Relaxed structures from a DFT study of these cases:
- an O vacancy with added H near the interface of amorphous Al2O3 on amorphous InGaZn4O7
- an O vacancy near the interface of amorphous Al2O3 on amorphous InGaZn4O7

They can include metastable forms and reference structures, such as a clean host or a free molecule. Learned potentials proposed many of the starting structures, and made any amorphous part.

A periodic cell (Al52Ga11HIn11O154Zn44, charge +2, net moment 1 μB), relaxed in r2SCAN:
273
Lattice="11 0 0 0 11 0 0 0 25.5228" pbc="T T T"
Al 3.649 1.348 0.008
Zn 3.562 4.362 0.059
Zn 0.575 1.328 0.179
O 5.511 3.868 0.18
O 8.59 7.748 0.194
Al 10.703 4.562 0.346
Zn 2.281 6.947 0.369
Zn 5.114 8.625 0.391
Ga 6.667 0.485 0.523
Zn 10.539 7.886 0.473
O 7.031 9.717 0.594
In 7.59 5.812 0.689
O 3.229 8.835 0.786
Zn 8.631 2.299 1.412
O 2.993 5.578 1.44
O 6.018 7.188 1.444
O 3.955 1.854 1.677
O 10.432 1.53 1.798
O 7.759 3.963 2.046
O 6.887 1.342 2.132
O 10.856 4.434 2.139
O 0.876 7.579 2.136
In 7.744 8.433 2.142
In 5.715 3.166 2.267
Zn 4.475 6.481 2.381
Zn 1.355 5.662 2.579
O 8.685 6.573 2.589
Zn 2.387 8.86 2.597
Zn 10.659 10.862 2.727
Ga 3.055 0.923 2.998
O 9.539 9.317 2.989
O 1.659 10.647 2.982
Zn 0.328 2.728 3.163
O 4.858 4.827 3.312
Zn 10.478 7.632 3.537
In 8.951 4.762 3.62
O 3.792 7.877 3.613
O 6.95 9.572 3.681
Zn 6.317 0.584 3.849
O 2.148 2.35 3.818
O 4.37 10.943 3.832
O 5.481 2.451 4.385
Zn 5.249 8.931 4.427
O 1.943 5.416 4.453
In 3.423 3.787 4.641
Ga 8.661 9.982 4.637
O 10.181 3.299 4.707
O 10.297 0.143 4.776
Zn 5.738 5.697 4.812
O 0.945 8.411 4.932
O 9.962 6.287 5.036
Zn 2.598 7.246 5.043
Zn 1.108 10.37 4.968
O 7.558 4.95 5.246
O 7.675 0.409 5.384
O 6.368 7.35 5.509
Zn 4.261 0.545 5.671
In 0.374 4.754 5.746
Ga 8.143 6.796 5.849
Zn 9.428 1.546 5.891
O 8.922 8.618 5.865
O 4.641 4.613 6.073
In 6.46 3.188 6.162
O 5.035 9.719 6.231
O 2.394 0.052 6.253
In 10.778 7.931 6.589
O 1.82 3.454 6.652
O 3.289 7.674 6.789
Zn 6.635 10.773 6.917
O 5.362 1.416 7.033
Zn 1.492 1.528 7.024
O 8.211 2.412 7.176
Zn 5.494 8.047 7.194
Zn 3.223 9.549 7.31
O 0.6 6.123 7.422
O 10.691 1.335 7.65
O 8.592 6.727 7.68
Zn 4.646 5.011 7.944
O 6.223 3.973 8.201
Zn 2.48 6.667 8.156
O 0.471 9.018 8.235
O 6.761 9.519 8.405
Zn 9.694 2.79 8.542
Ga 1.932 3.739 8.495
O 5.499 6.677 8.531
Zn 4.22 1.234 8.586
Zn 10.122 5.636 8.732
Zn 7.014 2.319 8.793
Zn 7.23 5.585 8.795
Zn 10.958 10.832 8.809
O 2.48 2.021 8.937
O 3.856 10.326 8.973
O 3.089 5.008 9.134
In 8.361 8.379 9.112
O 0.324 3.971 9.334
O 8.723 4.421 9.33
O 2.406 7.617 9.817
Ga 0.637 8.021 9.837
O 9.41 10.083 9.84
O 5.671 1.442 9.922
O 10.078 7.154 9.994
Zn 5.674 10.183 9.992
O 8.584 2.041 10.18
Zn 5.469 7.218 10.376
O 7.425 7.029 10.457
O 1.078 10.845 10.473
In 2.871 9.555 10.701
Ga 8.435 0.332 10.82
In 2.105 1.652 11.017
Ga 8.393 3.748 11.063
Zn 3.492 5.071 11.12
Zn 0.281 4.413 11.213
O 4.757 8.8 11.207
Ga 5.377 2.478 11.392
O 6.597 3.876 11.442
O 6.952 10.528 11.408
O 3.664 3.172 11.502
O 0.928 8.462 11.725
Zn 10.63 9.902 11.686
O 3.453 0.272 11.849
O 9.567 5.005 11.846
Zn 8.888 6.934 11.763
O 4.848 6.112 11.991
O 0.597 2.66 12.09
O 9.533 0.335 12.324
O 1.626 5.599 12.287
O 9.186 8.67 12.657
Zn 6.41 5.315 12.783
Zn 4.739 7.866 12.946
Ga 10.13 1.884 13.004
Al 1.442 7.309 12.954
Zn 7.505 9.641 12.989
O 8.579 2.909 13.121
H 1.427 5.068 13.093
O 5.622 1.674 13.201
Al 4.069 0.628 13.417
O 2.925 7.922 13.603
O 7.95 6.181 13.673
Zn 9.436 4.918 13.837
O 3.085 1.929 14.054
O 6.236 8.408 14.09
Ga 7.15 2.415 14.183
Zn 1.383 2.717 14.208
Zn 4.45 3.182 14.24
O 0.321 7.168 14.295
Zn 10.165 8.761 14.288
O 6.163 4.081 14.397
O 0.077 4.205 14.433
O 10.968 1.434 14.519
O 4.149 10.199 14.465
O 7.158 10.719 14.637
O 1.148 9.85 14.684
Al 7.432 7.346 14.94
Al 2.736 9.109 14.892
Al 5.719 9.873 15.316
Al 0.322 0.123 15.563
O 8.831 8.104 15.73
O 7.894 1.925 15.828
O 9.713 10.43 15.914
Al 8.11 0.193 16.018
O 4.182 5.592 16.001
Al 0.396 6.786 16.017
Al 5.893 4.838 16.093
O 1.736 3.096 16.249
Al 0.181 4.234 16.22
O 6.601 6.481 16.181
O 4.623 3.211 16.262
O 1.573 5.542 16.343
Al 3.039 4.288 16.516
O 10.028 5.747 16.457
O 2.988 8.352 16.459
O 5.391 0.237 16.624
O 6.219 8.933 16.723
O 7.462 4.283 16.918
O 0.303 8.259 17.029
Al 9.673 8.992 17.015
O 0.876 0.524 17.103
O 10.065 3.281 17.194
Al 4.939 1.792 17.287
Al 8.111 2.705 17.472
Al 3.525 6.47 17.495
Al 1.667 1.93 17.606
Al 8.691 5.4 17.562
O 7.787 10.901 17.74
Al 6.419 7.493 17.794
Al 1.892 8.692 17.838
O 3.342 1.514 18.015
Al 6.118 10.247 18.034
O 3.241 4.707 18.181
O 6.314 2.423 18.253
O 5.047 6.571 18.443
O 7.834 6.654 18.488
O 2.426 7.233 18.624
O 9.549 9.449 18.703
O 9.009 1.891 18.848
O 2.281 10.05 18.848
O 1.187 2.947 18.957
Al 10.32 3.164 19.063
O 9.172 4.599 19.129
O 6.022 8.823 19.122
Al 9.026 0.16 19.224
Al 3.406 0.325 19.326
O 5.181 0.196 19.36
Al 2.578 4.158 19.718
Al 5.84 3.121 19.784
O 6.494 4.739 20.058
O 1.129 5.332 20.062
Al 5.201 5.939 20.102
O 0.763 8.429 20.141
Al 10.036 8.518 20.098
O 4.045 3.063 20.197
Al 8.18 5.667 20.165
O 10.732 0.275 20.284
Al 2.026 6.981 20.347
O 9.339 7.018 20.472
Al 1.222 10.154 20.463
Al 5.08 8.635 20.608
O 7.854 10.878 20.555
O 3.593 5.572 20.679
O 2.505 0.396 20.835
Al 6.202 0.353 20.932
O 10.536 3.068 20.914
O 3.345 8.329 20.983
O 6.053 2.092 21.202
O 5.888 7.147 21.209
Al 0.519 4.437 21.428
Al 10.78 1.478 21.664
O 9.559 9.198 21.666
O 5.347 9.986 21.669
Al 4.416 2.592 21.911
O 2.151 3.824 21.976
O 8.38 5.564 22.032
O 1.841 6.66 22.15
Al 9.048 7.305 22.212
Al 8.481 10.514 22.244
O 0.992 10.057 22.398
O 9.286 1.164 22.547
Al 3.299 5.34 22.534
Al 2.391 0.315 22.623
O 4.034 1.121 22.79
O 4.737 4.083 22.842
Al 2.995 8.069 22.764
O 1.116 1.636 22.907
O 6.886 0.32 22.974
O 10.771 4.84 22.982
O 7.657 7.942 23.028
Al 6.002 7.214 23.114
O 4.233 6.826 23.177
O 10.454 7.499 23.297
O 7.559 3.389 23.416
Al 8.944 4.603 23.364
Al 10.652 9.309 23.417
Al 5.107 10.535 23.407
O 3.298 9.829 23.497
Al 7.928 1.674 23.56
Al 1.662 3.269 23.742
Al 0.831 6.361 23.678
O 9.002 9.959 23.916
Al 6.055 4.221 24.039
O 2.285 5.078 24.08
O 5.78 8.862 24.11
O 6.564 5.878 24.236
O 1.959 7.858 24.243
Al 7.742 8.889 24.576
O 3.051 2.731 24.71
Al 2.145 9.559 25.02
O 5.081 0.398 25.087
O 0.422 3.155 25.087
O 9.09 4.73 25.143
O 0.324 9.526 25.132
O 8.026 1.467 25.28
O 2.2 0.324 25.453
O 0.37 6.137 25.45

A periodic cell (Al52Ga11HIn11O154Zn44, charge +1), relaxed in r2SCAN:
273
Lattice="11 0 0 0 11 0 0 0 25.5228" pbc="T T T"
O 2.183 0.327 -0.001
Al 3.628 1.356 0.057
Zn 3.566 4.391 0.059
Zn 0.558 1.327 0.227
O 5.519 3.888 0.177
O 8.566 7.753 0.183
Al 10.691 4.571 0.363
Zn 2.247 6.98 0.404
Zn 5.092 8.644 0.395
Ga 6.651 0.503 0.521
Zn 10.518 7.9 0.451
O 7.007 9.732 0.593
In 7.568 5.814 0.676
O 3.211 8.848 0.807
Zn 8.622 2.311 1.432
O 2.989 5.596 1.45
O 6.013 7.197 1.436
O 3.949 1.879 1.715
O 10.421 1.554 1.847
O 6.873 1.37 2.129
O 7.756 3.982 2.075
O 0.872 7.601 2.09
In 7.743 8.448 2.134
O 10.848 4.467 2.155
In 5.697 3.191 2.28
Zn 4.463 6.516 2.384
Zn 1.349 5.696 2.588
O 8.699 6.599 2.574
Zn 2.357 8.898 2.646
Zn 10.713 10.892 2.812
O 9.534 9.36 2.97
O 1.666 10.679 3.047
Ga 3.043 0.95 3.056
Zn 0.328 2.773 3.181
O 4.876 4.873 3.324
Zn 10.479 7.675 3.523
In 8.941 4.816 3.647
O 3.791 7.899 3.625
O 6.944 9.573 3.669
Zn 6.316 0.6 3.838
O 2.154 2.429 3.815
O 4.404 10.971 3.806
O 5.45 2.491 4.406
Zn 5.235 8.975 4.443
O 1.942 5.457 4.451
Ga 8.647 10.009 4.617
O 10.192 3.363 4.722
In 3.426 3.847 4.654
O 10.28 0.162 4.806
Zn 5.733 5.77 4.829
O 0.93 8.374 4.831
O 9.948 6.309 5.047
Zn 2.605 7.288 5.076
Zn 1.034 10.325 5.22
O 7.553 5.016 5.275
O 7.657 0.433 5.356
O 6.354 7.398 5.569
Zn 4.324 0.597 5.667
In 0.369 4.832 5.757
O 8.92 8.644 5.828
Zn 9.421 1.582 5.899
Ga 8.127 6.862 5.916
O 4.64 4.673 6.084
O 2.468 0.29 6.15
In 6.445 3.255 6.171
O 4.999 9.778 6.214
In 10.767 7.964 6.588
O 1.827 3.599 6.674
O 3.276 7.711 6.827
Zn 6.627 10.789 6.897
Zn 1.515 1.675 6.973
O 5.411 1.468 7.07
O 8.183 2.46 7.138
Zn 5.375 8.152 7.231
Zn 2.911 9.624 7.331
O 0.567 6.179 7.438
O 0.829 9.521 7.406
O 10.712 1.505 7.576
O 8.708 6.857 7.738
Zn 4.665 5.133 7.956
O 6.226 4.038 8.209
Zn 2.337 6.822 8.218
O 6.729 9.575 8.391
Zn 9.679 2.866 8.506
Ga 1.949 3.842 8.532
O 5.584 6.758 8.533
Zn 4.209 1.205 8.571
Zn 0.072 10.844 8.574
Zn 6.929 2.324 8.757
Zn 7.284 5.624 8.809
O 2.545 2.132 8.917
Zn 10.23 5.734 8.936
O 3.822 10.32 8.931
O 3.107 5.129 9.115
In 8.309 8.462 9.161
O 8.778 4.462 9.295
O 0.382 4.025 9.44
O 9.502 10.12 9.577
O 2.339 7.704 9.871
O 5.65 1.393 9.953
Zn 5.633 10.212 10.014
O 8.525 2.03 10.06
O 1.103 10.953 10.246
O 10.372 7.158 10.252
O 7.518 7.027 10.438
Zn 5.538 7.289 10.386
Ga 8.481 0.308 10.664
In 2.802 9.616 10.682
In 2.089 1.678 10.964
Ga 8.38 3.7 11.014
Ga 1.017 7.266 11.036
Zn 3.453 5.194 11.111
O 4.715 8.84 11.22
O 7.162 10.232 11.226
Zn 10.702 9.889 11.3
Ga 5.382 2.438 11.438
O 6.586 3.854 11.377
Zn 0.358 4.37 11.405
O 3.676 3.232 11.557
O 9.55 4.899 11.824
Zn 8.943 6.897 11.807
O 3.413 0.332 11.854
O 4.925 6.149 11.919
O 1.652 5.762 12.028
O 1.178 8.816 12.021
O 9.614 0.294 12.111
O 0.612 2.584 12.137
O 9.364 8.642 12.615
Zn 6.364 5.232 12.802
Zn 4.751 7.881 12.924
Ga 10.09 1.79 12.986
O 8.508 2.753 13.05
Zn 7.733 9.625 12.981
O 5.654 1.532 13.108
Al 4.069 0.637 13.448
Zn 3.482 3.752 13.578
O 7.96 6.163 13.609
Zn 10.976 8.687 13.656
Zn 9.278 4.773 13.776
Al 1.902 6.07 13.913
O 3.101 7.453 13.967
Ga 7.024 2.369 14.148
O 6.32 8.347 14.073
O 3.128 1.875 14.191
Zn 1.351 2.588 14.224
O 0.286 6.873 14.195
O 10.992 1.218 14.429
O 6.263 4.056 14.376
O 4.178 10.058 14.372
O 10.803 3.959 14.461
O 7.221 10.655 14.593
O 1.261 9.69 14.796
Al 7.522 7.283 14.941
Al 2.845 8.929 14.933
H 4.107 6.384 15.203
Al 5.777 9.801 15.227
Al 0.317 10.98 15.565
O 7.813 1.879 15.806
O 1.73 5.726 15.791
O 8.931 7.815 15.872
Al 8.116 0.162 16.002
Al 5.995 4.698 16.036
O 4.252 5.785 15.961
Al 0.213 6.74 15.954
O 9.694 10.377 15.976
Al 10.947 3.966 16.19
Al 3.011 4.345 16.226
O 6.64 6.395 16.166
O 1.608 3.179 16.265
O 4.651 3.392 16.336
O 5.361 0.226 16.547
O 3.113 8.32 16.58
O 10.188 5.532 16.695
O 6.248 8.902 16.685
O 0.912 0.518 17.046
O 7.512 4.215 16.961
O 0.332 8.193 17.011
Al 9.69 8.916 16.979
Al 4.904 1.837 17.156
O 9.956 3.007 17.235
Al 8.057 2.586 17.493
Al 3.506 6.547 17.531
Al 1.649 1.947 17.56
Al 8.675 5.363 17.625
O 7.736 10.923 17.739
Al 6.422 7.446 17.763
Al 1.872 8.674 17.84
O 3.327 1.527 17.948
O 3.04 4.817 17.943
Al 6.064 10.235 17.975
O 6.266 2.366 18.226
O 5.042 6.515 18.434
O 7.798 6.599 18.534
O 2.381 7.233 18.666
O 9.515 9.408 18.679
O 2.228 10.047 18.838
O 1.153 2.946 18.926
O 8.884 1.865 18.995
Al 10.258 3.075 19.107
O 5.962 8.798 19.074
Al 8.953 0.112 19.222
O 9.193 4.563 19.172
O 5.117 0.143 19.33
Al 3.358 0.337 19.268
Al 2.537 4.206 19.523
Al 5.797 3.106 19.737
O 3.988 3.129 20.088
O 6.483 4.708 20.079
O 1.136 5.298 20.088
Al 5.208 5.931 20.109
Al 10.007 8.51 20.094
Al 8.18 5.63 20.191
O 0.733 8.416 20.17
O 10.696 0.242 20.275
Al 2.006 6.976 20.377
Al 1.195 10.147 20.446
O 9.315 7.008 20.482
O 3.574 5.586 20.637
Al 5.051 8.645 20.59
O 7.784 10.82 20.563
O 2.471 0.418 20.802
Al 6.131 0.348 20.877
O 10.564 3.01 20.938
O 3.317 8.341 20.997
O 5.933 2.074 21.158
O 5.869 7.159 21.204
Al 0.577 4.354 21.44
Al 10.761 1.417 21.684
O 9.534 9.192 21.672
O 5.314 9.99 21.669
Al 4.277 2.638 21.847
O 2.209 3.76 22.039
O 8.384 5.551 22.055
O 1.841 6.642 22.165
Al 9.034 7.298 22.219
Al 8.421 10.491 22.244
O 0.965 10.072 22.38
O 9.249 1.135 22.539
Al 3.295 5.335 22.528
Al 2.369 0.323 22.6
O 3.984 1.151 22.77
O 4.73 4.093 22.811
Al 2.986 8.076 22.777
O 1.085 1.619 22.944
O 6.851 0.324 23.003
O 10.797 4.796 22.98
O 7.637 7.945 23.024
Al 5.983 7.221 23.109
O 4.221 6.827 23.171
O 10.449 7.491 23.295
O 7.558 3.378 23.41
Al 8.964 4.574 23.365
Al 10.627 9.312 23.398
Al 5.082 10.57 23.401
O 3.27 9.852 23.507
Al 7.912 1.661 23.568
Al 0.831 6.352 23.685
Al 1.656 3.259 23.785
O 8.974 9.953 23.916
Al 6.045 4.216 24.013
O 2.284 5.083 24.097
O 5.757 8.871 24.109
O 6.543 5.879 24.224
O 1.952 7.865 24.252
Al 7.709 8.895 24.574
O 3.044 2.738 24.754
Al 2.129 9.575 25.035
O 5.056 0.42 25.096
O 0.413 3.154 25.126
O 9.081 4.723 25.146
O 0.306 9.539 25.108
O 8.027 1.476 25.293
O 0.349 6.139 25.445

A periodic cell (Al52Ga11HIn11O154Zn44, charge +1), relaxed in r2SCAN:
273
Lattice="11 0 0 0 11 0 0 0 25.5228" pbc="T T T"
Al 3.625 1.35 0.045
Zn 3.558 4.383 0.053
Zn 0.557 1.325 0.217
O 5.513 3.886 0.18
O 8.562 7.751 0.182
Al 10.687 4.568 0.354
Zn 2.246 6.97 0.391
Zn 10.515 7.892 0.448
Zn 5.088 8.638 0.393
Ga 6.644 0.498 0.519
O 7.001 9.727 0.59
In 7.566 5.815 0.682
O 3.207 8.841 0.798
Zn 8.617 2.308 1.42
O 2.987 5.591 1.444
O 6.011 7.197 1.437
O 3.945 1.874 1.702
O 10.418 1.552 1.837
O 6.871 1.367 2.123
O 7.753 3.979 2.071
O 10.846 4.464 2.145
O 0.869 7.598 2.086
In 7.741 8.451 2.136
In 5.694 3.189 2.279
Zn 4.458 6.515 2.38
Zn 1.345 5.693 2.58
O 8.694 6.598 2.571
Zn 2.352 8.896 2.637
Zn 10.708 10.894 2.812
Ga 3.041 0.95 3.048
O 9.531 9.36 2.977
O 1.663 10.68 3.035
Zn 0.326 2.772 3.173
O 4.872 4.873 3.32
Zn 10.479 7.674 3.517
In 8.939 4.813 3.641
O 3.791 7.903 3.617
O 6.946 9.578 3.674
Zn 6.318 0.606 3.839
O 2.155 2.431 3.804
O 4.403 10.974 3.801
O 5.457 2.494 4.399
O 1.941 5.462 4.444
Zn 5.232 8.979 4.441
Ga 8.647 10.012 4.627
O 10.193 3.367 4.715
In 3.422 3.848 4.654
O 10.281 0.165 4.808
Zn 5.735 5.77 4.82
O 0.931 8.379 4.823
O 9.945 6.316 5.042
Zn 2.607 7.292 5.068
Zn 1.036 10.328 5.212
O 7.554 5.016 5.268
O 7.662 0.444 5.359
O 6.354 7.397 5.569
Zn 4.321 0.605 5.659
In 0.368 4.834 5.748
O 8.914 8.65 5.847
Zn 9.424 1.587 5.912
Ga 8.126 6.857 5.915
O 2.466 0.291 6.144
O 4.645 4.673 6.076
In 6.449 3.255 6.175
O 5.003 9.786 6.211
In 10.772 7.965 6.577
O 1.83 3.596 6.652
O 3.278 7.722 6.816
Zn 6.622 10.813 6.899
Zn 1.513 1.671 6.976
O 5.404 1.481 7.054
O 8.194 2.482 7.148
Zn 5.377 8.163 7.232
Zn 2.922 9.636 7.329
O 0.566 6.179 7.431
O 0.833 9.514 7.41
O 10.713 1.509 7.585
O 8.707 6.843 7.736
Zn 4.683 5.165 7.935
O 6.235 4.061 8.206
Zn 2.329 6.841 8.203
O 6.729 9.605 8.395
Zn 9.688 2.879 8.537
Ga 1.961 3.85 8.505
O 5.586 6.781 8.544
Zn 4.23 1.216 8.573
Zn 0.068 10.839 8.571
Zn 6.967 2.372 8.789
O 2.555 2.14 8.895
Zn 7.291 5.621 8.853
Zn 10.221 5.732 8.931
O 3.838 10.329 8.929
O 3.112 5.146 9.076
In 8.32 8.484 9.108
O 0.396 4.024 9.421
O 8.786 4.467 9.369
O 9.506 10.126 9.591
O 2.376 7.695 9.875
O 5.662 1.433 9.951
Zn 5.651 10.238 10.031
O 8.547 2.044 10.072
O 10.39 7.178 10.223
O 1.12 10.949 10.23
O 7.522 7.074 10.413
Zn 5.545 7.323 10.396
Ga 8.508 0.331 10.691
In 2.816 9.614 10.676
In 2.08 1.688 10.93
Zn 3.474 5.274 11.043
Ga 1.031 7.268 11.023
Ga 8.412 3.687 11.122
O 4.732 8.865 11.239
Zn 10.721 9.898 11.31
O 7.168 10.286 11.256
Ga 5.398 2.494 11.426
O 6.597 3.909 11.38
Zn 0.381 4.388 11.377
O 3.68 3.28 11.512
Zn 8.941 6.946 11.742
O 3.423 0.355 11.807
O 9.597 4.952 11.858
O 4.949 6.159 11.934
O 1.677 5.776 12.007
O 1.162 8.811 12.016
O 9.667 0.301 12.12
O 0.636 2.608 12.135
O 9.371 8.632 12.661
Zn 6.419 5.265 12.83
O 8.467 2.667 12.929
Ga 10.099 1.825 13.001
Zn 4.764 7.876 12.956
Zn 7.751 9.667 12.99
O 5.654 1.58 13.093
Al 4.114 0.628 13.378
Zn 3.399 3.863 13.428
O 7.99 6.24 13.616
Zn 0.001 8.607 13.676
Zn 9.641 5.264 13.804
Al 2.029 6.093 13.943
O 3.039 7.562 13.855
O 3.131 1.871 14.11
Ga 7.05 2.416 14.128
O 6.335 8.396 14.078
Zn 1.351 2.654 14.206
O 0.283 6.728 14.231
O 0.033 1.235 14.421
O 6.252 4.073 14.41
O 4.204 10.101 14.355
O 10.71 3.886 14.466
O 7.222 10.69 14.607
O 1.251 9.666 14.793
Al 7.598 7.397 14.924
Al 2.871 8.96 14.912
H 3.823 2.344 15.224
Al 5.79 9.81 15.251
Al 0.336 10.984 15.547
O 7.796 1.911 15.792
O 9.062 7.826 15.825
O 1.908 5.835 15.867
Al 8.137 0.198 16.001
O 4.237 2.864 16.041
Al 6.103 4.915 15.972
Al 0.314 6.696 16.031
O 9.709 10.406 15.986
O 4.411 5.456 16.085
Al 10.832 3.848 16.189
O 6.755 6.526 16.171
O 1.532 3.197 16.282
Al 3.018 4.298 16.263
O 3.205 8.365 16.54
O 5.312 0.145 16.593
O 10.238 5.48 16.707
O 6.406 8.949 16.698
O 0.94 0.513 17.027
O 7.505 4.264 16.959
O 0.396 8.184 17.031
Al 9.764 8.93 16.968
Al 4.811 1.695 17.24
O 9.873 2.928 17.268
Al 3.575 6.412 17.442
Al 7.986 2.596 17.498
Al 1.615 1.95 17.6
Al 8.692 5.392 17.632
O 7.741 0.03 17.747
Al 6.452 7.487 17.781
Al 1.98 8.633 17.813
O 3.088 4.669 18.001
Al 6.111 10.241 17.995
O 3.261 1.497 18.064
O 6.141 2.468 18.146
O 5.068 6.546 18.435
O 7.82 6.623 18.548
O 2.442 7.155 18.602
O 9.504 9.42 18.662
O 2.254 9.997 18.852
O 1.081 2.926 18.958
O 8.774 1.916 19.08
Al 10.198 3.07 19.146
O 5.972 8.819 19.081
Al 8.949 0.144 19.233
O 9.194 4.585 19.171
O 5.144 0.184 19.328
Al 3.363 0.281 19.322
Al 2.519 4.161 19.581
Al 5.765 3.115 19.734
O 3.976 3.096 20.148
O 6.474 4.707 20.067
O 1.125 5.297 20.075
Al 5.199 5.931 20.091
O 0.734 8.39 20.145
Al 10.004 8.499 20.073
Al 8.169 5.637 20.195
O 10.691 0.256 20.259
Al 2.022 6.953 20.331
Al 1.185 10.12 20.443
O 9.327 6.997 20.488
O 3.574 5.569 20.638
Al 5.053 8.629 20.586
O 7.785 10.791 20.561
O 2.458 0.378 20.823
Al 6.149 0.346 20.902
O 10.52 3.027 20.974
O 3.319 8.32 20.975
O 5.969 2.08 21.15
O 5.874 7.15 21.196
Al 0.538 4.384 21.439
Al 10.757 1.423 21.685
O 9.541 9.184 21.658
O 5.298 9.984 21.656
Al 4.328 2.612 21.871
O 2.162 3.782 22.027
O 8.361 5.556 22.055
O 1.833 6.641 22.146
Al 9.034 7.301 22.216
Al 8.427 10.475 22.239
O 0.951 10.059 22.378
O 9.246 1.12 22.535
Al 3.282 5.328 22.518
Al 2.36 0.307 22.61
O 3.99 1.131 22.769
O 4.723 4.08 22.824
Al 2.975 8.06 22.757
O 1.086 1.611 22.937
O 6.843 0.319 22.976
O 10.771 4.825 22.983
O 7.633 7.948 23.015
Al 5.981 7.213 23.102
O 4.217 6.82 23.159
O 10.439 7.492 23.301
O 7.55 3.374 23.409
Al 8.947 4.582 23.365
Al 10.624 9.306 23.402
Al 5.073 10.552 23.396
O 3.263 9.836 23.496
Al 7.906 1.655 23.556
Al 0.824 6.353 23.676
Al 1.651 3.257 23.77
O 8.969 9.946 23.912
Al 6.042 4.216 24.021
O 2.279 5.08 24.091
O 5.752 8.865 24.104
O 6.542 5.878 24.225
O 1.946 7.857 24.241
Al 7.704 8.888 24.572
O 3.041 2.732 24.738
Al 2.125 9.563 25.027
O 5.053 0.41 25.088
O 0.406 3.151 25.11
O 9.072 4.72 25.147
O 0.303 9.533 25.11
O 8.017 1.466 25.281
O 0.347 6.136 25.441
O 2.18 0.321 25.495
